Relaxed structures from a DFT study of RhCl adsorbed on Rh(111) precovered with 4.0 I per nm²

They can include metastable forms and reference structures, such as a clean host or a free molecule. Learned potentials proposed many of the starting structures, and made any amorphous part.

A slab (ClI4Rh65), relaxed in rev-vdW-DF2 with the first 32 atoms held:
70
Lattice="10.7803 0 0 -5.3901 9.336 0 0 0 22.5" pbc="T T F"
Rh 0 1.556 6
Rh 2.695 1.556 6
Rh 5.39 1.556 6
Rh 8.085 1.556 6
Rh -1.347 3.89 6
Rh 1.347 3.89 6
Rh 4.043 3.89 6
Rh 6.738 3.89 6
Rh -2.695 6.224 6
Rh 0 6.224 6
Rh 2.695 6.224 6
Rh 5.39 6.224 6
Rh -4.043 8.558 6
Rh -1.348 8.558 6
Rh 1.348 8.558 6
Rh 4.043 8.558 6
Rh 1.347 0.778 8.2
Rh 4.043 0.778 8.2
Rh 6.738 0.778 8.2
Rh 9.433 0.778 8.2
Rh 0 3.112 8.2
Rh 2.695 3.112 8.2
Rh 5.39 3.112 8.2
Rh 8.085 3.112 8.2
Rh -1.347 5.446 8.2
Rh 1.347 5.446 8.2
Rh 4.043 5.446 8.2
Rh 6.738 5.446 8.2
Rh -2.695 7.78 8.2
Rh 0 7.78 8.2
Rh 2.695 7.78 8.2
Rh 5.39 7.78 8.2
Rh 2.689 0.004 10.367
Rh -1.346 2.342 10.388
Rh 1.348 2.333 10.365
Rh 4.042 2.332 10.406
Rh 6.725 2.332 10.392
Rh -0.004 4.673 10.37
Rh 2.698 4.67 10.386
Rh 5.386 4.668 10.363
Rh 8.08 4.664 10.377
Rh -4.043 7.005 10.401
Rh -1.356 7.002 10.356
Rh 1.348 6.991 10.353
Rh 4.051 7.005 10.377
Rh -0.007 9.333 10.362
Rh 2.689 9.334 10.36
Rh 5.38 9.333 10.387
Rh 8.089 1.565 12.519
Rh 1.346 3.896 12.525
Rh -2.717 6.236 12.545
Rh 2.698 6.191 12.549
Rh -1.358 8.559 12.527
Rh 1.339 8.578 12.493
Rh 5.392 1.542 12.611
Rh -0.046 1.584 12.566
Rh 2.709 1.574 12.552
Rh -1.335 3.881 12.57
Rh 4.018 3.883 12.565
Rh 6.754 3.863 12.567
Rh 0.037 6.242 12.553
Rh 5.402 6.233 12.566
Rh -4.046 8.536 12.56
Rh 4.038 8.576 12.574
Rh -0.037 7.999 14.648
I 1.319 0.803 14.713
I 5.398 4.645 14.74
I -1.389 5.722 14.807
I 2.68 7.635 14.797
Cl 5.361 0.999 14.975

A slab (ClI4Rh65), relaxed in rev-vdW-DF2 with the first 32 atoms held:
70
Lattice="10.7803 0 0 -5.3901 9.336 0 0 0 22.5" pbc="T T F"
Rh 0 1.556 6
Rh 2.695 1.556 6
Rh 5.39 1.556 6
Rh 8.085 1.556 6
Rh -1.347 3.89 6
Rh 1.347 3.89 6
Rh 4.043 3.89 6
Rh 6.738 3.89 6
Rh -2.695 6.224 6
Rh 0 6.224 6
Rh 2.695 6.224 6
Rh 5.39 6.224 6
Rh -4.043 8.558 6
Rh -1.348 8.558 6
Rh 1.348 8.558 6
Rh 4.043 8.558 6
Rh 1.347 0.778 8.2
Rh 4.043 0.778 8.2
Rh 6.738 0.778 8.2
Rh 9.433 0.778 8.2
Rh 0 3.112 8.2
Rh 2.695 3.112 8.2
Rh 5.39 3.112 8.2
Rh 8.085 3.112 8.2
Rh -1.347 5.446 8.2
Rh 1.347 5.446 8.2
Rh 4.043 5.446 8.2
Rh 6.738 5.446 8.2
Rh -2.695 7.78 8.2
Rh 0 7.78 8.2
Rh 2.695 7.78 8.2
Rh 5.39 7.78 8.2
Rh 8.078 0.007 10.361
Rh 10.775 0 10.377
Rh 1.341 2.332 10.362
Rh 4.043 2.33 10.383
Rh 6.742 2.34 10.372
Rh 9.427 2.338 10.393
Rh -2.698 4.676 10.371
Rh -0.008 4.663 10.365
Rh 2.695 4.666 10.361
Rh 5.398 4.666 10.383
Rh -1.353 7.011 10.359
Rh 1.348 6.997 10.378
Rh 4.042 7.006 10.371
Rh 6.729 7.011 10.392
Rh -2.69 9.333 10.389
Rh -0.007 9.329 10.38
Rh -0.024 1.592 12.539
Rh 5.372 1.557 12.509
Rh 4.048 3.843 12.548
Rh 1.339 3.892 12.527
Rh -2.732 6.24 12.516
Rh 0.03 6.204 12.523
Rh 2.658 6.212 12.541
Rh 1.323 8.537 12.542
Rh 8.071 1.55 12.559
Rh 2.727 1.574 12.554
Rh -1.321 3.942 12.63
Rh 6.73 3.881 12.589
Rh 5.409 6.239 12.559
Rh -4.049 8.531 12.564
Rh -1.33 8.55 12.625
Rh 4.042 8.554 12.554
Rh -1.365 5.963 14.596
I 1.317 0.873 14.702
I 4.006 5.376 14.714
I 2.637 9.22 14.746
I 8.028 3.822 14.948
Cl -1.125 8.22 15.035

A slab (ClI4Rh65), relaxed in rev-vdW-DF2 with the first 32 atoms held:
70
Lattice="10.7803 0 0 -5.3901 9.336 0 0 0 22.5" pbc="T T F"
Rh 0 1.556 6
Rh 2.695 1.556 6
Rh 5.39 1.556 6
Rh 8.085 1.556 6
Rh -1.347 3.89 6
Rh 1.347 3.89 6
Rh 4.043 3.89 6
Rh 6.738 3.89 6
Rh -2.695 6.224 6
Rh 0 6.224 6
Rh 2.695 6.224 6
Rh 5.39 6.224 6
Rh -4.043 8.558 6
Rh -1.348 8.558 6
Rh 1.348 8.558 6
Rh 4.043 8.558 6
Rh 1.347 0.778 8.2
Rh 4.043 0.778 8.2
Rh 6.738 0.778 8.2
Rh 9.433 0.778 8.2
Rh 0 3.112 8.2
Rh 2.695 3.112 8.2
Rh 5.39 3.112 8.2
Rh 8.085 3.112 8.2
Rh -1.347 5.446 8.2
Rh 1.347 5.446 8.2
Rh 4.043 5.446 8.2
Rh 6.738 5.446 8.2
Rh -2.695 7.78 8.2
Rh 0 7.78 8.2
Rh 2.695 7.78 8.2
Rh 5.39 7.78 8.2
Rh 0.001 0.002 10.355
Rh 2.699 -0.001 10.372
Rh 5.373 0 10.395
Rh 8.076 0.005 10.365
Rh 1.346 2.34 10.382
Rh 4.043 2.339 10.364
Rh 6.734 2.335 10.372
Rh 9.427 2.338 10.36
Rh -0.008 4.67 10.372
Rh 2.699 4.668 10.374
Rh 5.387 4.684 10.392
Rh 8.075 4.663 10.383
Rh -1.349 7.001 10.388
Rh 1.343 7.005 10.364
Rh 4.043 6.999 10.389
Rh 6.727 6.998 10.358
Rh 5.39 1.52 12.546
Rh 2.681 1.563 12.53
Rh 1.367 3.864 12.548
Rh 4.021 3.908 12.55
Rh -2.648 6.172 12.515
Rh 2.716 6.263 12.546
Rh -4.073 8.646 12.498
Rh 1.353 8.576 12.528
Rh 4.033 8.568 12.502
Rh 8.078 1.534 12.561
Rh 0.019 1.557 12.565
Rh -1.361 3.891 12.566
Rh 6.758 3.921 12.558
Rh -0.023 6.24 12.555
Rh 5.401 6.276 12.672
Rh -1.364 8.553 12.665
Rh -3.417 7.401 14.518
I 9.453 2.248 14.747
I 5.361 3.089 14.696
I 1.369 5.483 14.707
Cl 5.251 6.66 15.077
I -1.348 8.694 15.323

A slab (ClI4Rh65), relaxed in rev-vdW-DF2 with the first 32 atoms held:
70
Lattice="10.7803 0 0 -5.3901 9.336 0 0 0 22.5" pbc="T T F"
Rh 0 1.556 6
Rh 2.695 1.556 6
Rh 5.39 1.556 6
Rh 8.085 1.556 6
Rh -1.347 3.89 6
Rh 1.347 3.89 6
Rh 4.043 3.89 6
Rh 6.738 3.89 6
Rh -2.695 6.224 6
Rh 0 6.224 6
Rh 2.695 6.224 6
Rh 5.39 6.224 6
Rh -4.043 8.558 6
Rh -1.348 8.558 6
Rh 1.348 8.558 6
Rh 4.043 8.558 6
Rh 1.347 0.778 8.2
Rh 4.043 0.778 8.2
Rh 6.738 0.778 8.2
Rh 9.433 0.778 8.2
Rh 0 3.112 8.2
Rh 2.695 3.112 8.2
Rh 5.39 3.112 8.2
Rh 8.085 3.112 8.2
Rh -1.347 5.446 8.2
Rh 1.347 5.446 8.2
Rh 4.043 5.446 8.2
Rh 6.738 5.446 8.2
Rh -2.695 7.78 8.2
Rh 0 7.78 8.2
Rh 2.695 7.78 8.2
Rh 5.39 7.78 8.2
Rh -1.351 2.342 10.345
Rh 2.691 0 10.363
Rh 8.091 0.016 10.383
Rh 10.776 0.001 10.39
Rh 1.342 2.339 10.367
Rh 4.039 2.337 10.363
Rh 6.736 2.341 10.367
Rh -0.008 4.667 10.368
Rh 2.696 4.665 10.389
Rh 5.387 4.674 10.377
Rh 8.078 4.673 10.405
Rh -1.35 6.999 10.373
Rh 1.337 6.995 10.378
Rh 4.033 7.009 10.363
Rh 6.731 7 10.38
Rh 0.002 9.334 10.382
Rh 0.036 1.539 12.543
Rh 5.398 1.513 12.547
Rh 2.681 1.565 12.521
Rh 1.33 8.568 12.519
Rh 8.077 1.548 12.559
Rh -1.386 3.875 12.584
Rh 1.367 3.882 12.564
Rh 4.008 3.885 12.551
Rh 6.745 3.905 12.558
Rh -2.707 6.207 12.556
Rh 0.01 6.227 12.573
Rh 2.672 6.226 12.555
Rh 5.38 6.227 12.569
Rh -4.06 8.591 12.553
Rh -1.306 8.572 12.553
Rh 4.028 8.596 12.587
Rh 9.467 2.034 14.584
I 5.375 3.042 14.713
I 3.966 7.011 14.729
I -2.674 7.848 14.712
I -0.028 4.381 14.783
Cl 9.325 0.837 16.479

A slab (ClI4Rh65), relaxed in rev-vdW-DF2 with the first 32 atoms held:
70
Lattice="10.7803 0 0 -5.3901 9.336 0 0 0 22.5" pbc="T T F"
Rh 0 1.556 6
Rh 2.695 1.556 6
Rh 5.39 1.556 6
Rh 8.085 1.556 6
Rh -1.347 3.89 6
Rh 1.347 3.89 6
Rh 4.043 3.89 6
Rh 6.738 3.89 6
Rh -2.695 6.224 6
Rh 0 6.224 6
Rh 2.695 6.224 6
Rh 5.39 6.224 6
Rh -4.043 8.558 6
Rh -1.348 8.558 6
Rh 1.348 8.558 6
Rh 4.043 8.558 6
Rh 1.347 0.778 8.2
Rh 4.043 0.778 8.2
Rh 6.738 0.778 8.2
Rh 9.433 0.778 8.2
Rh 0 3.112 8.2
Rh 2.695 3.112 8.2
Rh 5.39 3.112 8.2
Rh 8.085 3.112 8.2
Rh -1.347 5.446 8.2
Rh 1.347 5.446 8.2
Rh 4.043 5.446 8.2
Rh 6.738 5.446 8.2
Rh -2.695 7.78 8.2
Rh 0 7.78 8.2
Rh 2.695 7.78 8.2
Rh 5.39 7.78 8.2
Rh 2.684 0.005 10.361
Rh 5.383 0.001 10.367
Rh -1.347 2.333 10.38
Rh 1.349 2.343 10.381
Rh 4.045 2.337 10.383
Rh 6.736 2.341 10.374
Rh -2.698 4.676 10.363
Rh 0.003 4.66 10.384
Rh 2.686 4.665 10.357
Rh 5.391 4.672 10.376
Rh -1.355 7.008 10.373
Rh 1.339 7.007 10.366
Rh 4.043 6.999 10.368
Rh 6.729 7.003 10.393
Rh 2.702 9.334 10.38
Rh 5.389 9.331 10.374
Rh -0.008 1.571 12.513
Rh 5.379 1.59 12.546
Rh 8.128 1.557 12.543
Rh 4.066 3.867 12.535
Rh 0.009 6.242 12.504
Rh 2.651 6.255 12.5
Rh 2.698 1.591 12.553
Rh -1.324 3.879 12.57
Rh 1.339 3.894 12.618
Rh 6.734 3.898 12.568
Rh -2.691 6.236 12.551
Rh 5.339 6.186 12.633
Rh -1.343 8.543 12.558
Rh 1.334 8.527 12.55
Rh -4.045 8.574 12.557
Rh 4.047 8.569 12.588
Rh 3.512 5.199 14.583
I 2.754 0.071 14.739
I 6.764 0.771 14.711
I -2.633 4.712 14.737
Cl 1.581 3.989 15.022
I 4.695 7.462 14.957
